Triclinic Sr2BiSbO2S3 from first principles

This crystal was derived from Sr2Sb2O2S3 (C2/m; itself a constructed crystal) by replacing 50% of the Sb by Bi in an ordered pattern, then rearranging the Bi and Sb atoms into a pattern of space group P-1.

How was it computed?
The geometry is from r2SCAN (VASP, 520 eV cutoff) under symmetry constraints. Values from the hybrid HSE06 (VASP) follow a separate relaxation.

Computing times, on virtual CPUs of a shared AMD EPYC server
Method | k-points | One run
r2SCAN (VASP) | 3×3×3 | not given
r2SCAN (GPAW) | 3×3×3 | 51 min on 8 CPUs
HSE06 (VASP) | 2×2×2 | not given
LC-ωPBE (VASP) | 2×2×2 | not given
One run is the wall time to compute the 18-atom cell from scratch, at fixed geometry with those k-points, plus any analysis of its bands, orbitals and charges, which differs between methods. Semilocal runs correct the energies, forces and stresses of HSE06 (VASP) for a coarse k-mesh, and a single run's time leaves them out.

Spin-orbit coupling is left out of the properties listed below, though the crystal holds Bi and Sb. The formation energy's elemental references include the S8 molecule. The HSE06 k-mesh is coarse, which can put its gap about 0.1 eV off.

Where are the atoms?
The crystal is triclinic, P-1 (No. 2), with a = 6.817 Å, b = 7.891 Å, c = 8.176 Å, α = 104.0°, β = 94.0°, γ = 106.6°. Its sites are O 2i (0.523, 0.671, 0.152), 2i (0.531, 0.169, 0.158); S 1h (1/2, 1/2, 1/2), 1f (1/2, 0, 1/2), 2i (0.062, 0.474, 0.797), 2i (0.949, 0.046, 0.211); Sr 2i (0.304, 0.355, 0.110), 2i (0.300, 0.852, 0.111); Bi 2i (0.255, 0.223, 0.632); Sb 2i (0.748, 0.276, 0.355).

What does the calculation predict?
Property | r2SCAN | HSE06
Band gap (eV) | 1.45 | 1.78
Formation energy (eV/atom) | −1.728 | −1.583
Volume per atom (Å³) | 22.47 | 22.45
Harmonic-mean electron mass (m_e) | 0.402 | n/a

In r2SCAN the gap is indirect; the valence edge is mainly S p. LC-ωPBE typically makes a semiconductor's gap 4.5 eV too wide. The hybrid LC-ωPBE in the program VASP disagrees on the band gap, giving 5.92 eV.

What is known of its stability?
At 0 K, the machine-learned potential MACE-MPA-0 finds it unstable, with imaginary vibration at the zone centre (down to 45i cm⁻¹). In r2SCAN another ordering, of space group P-1, lies 2 meV/atom lower.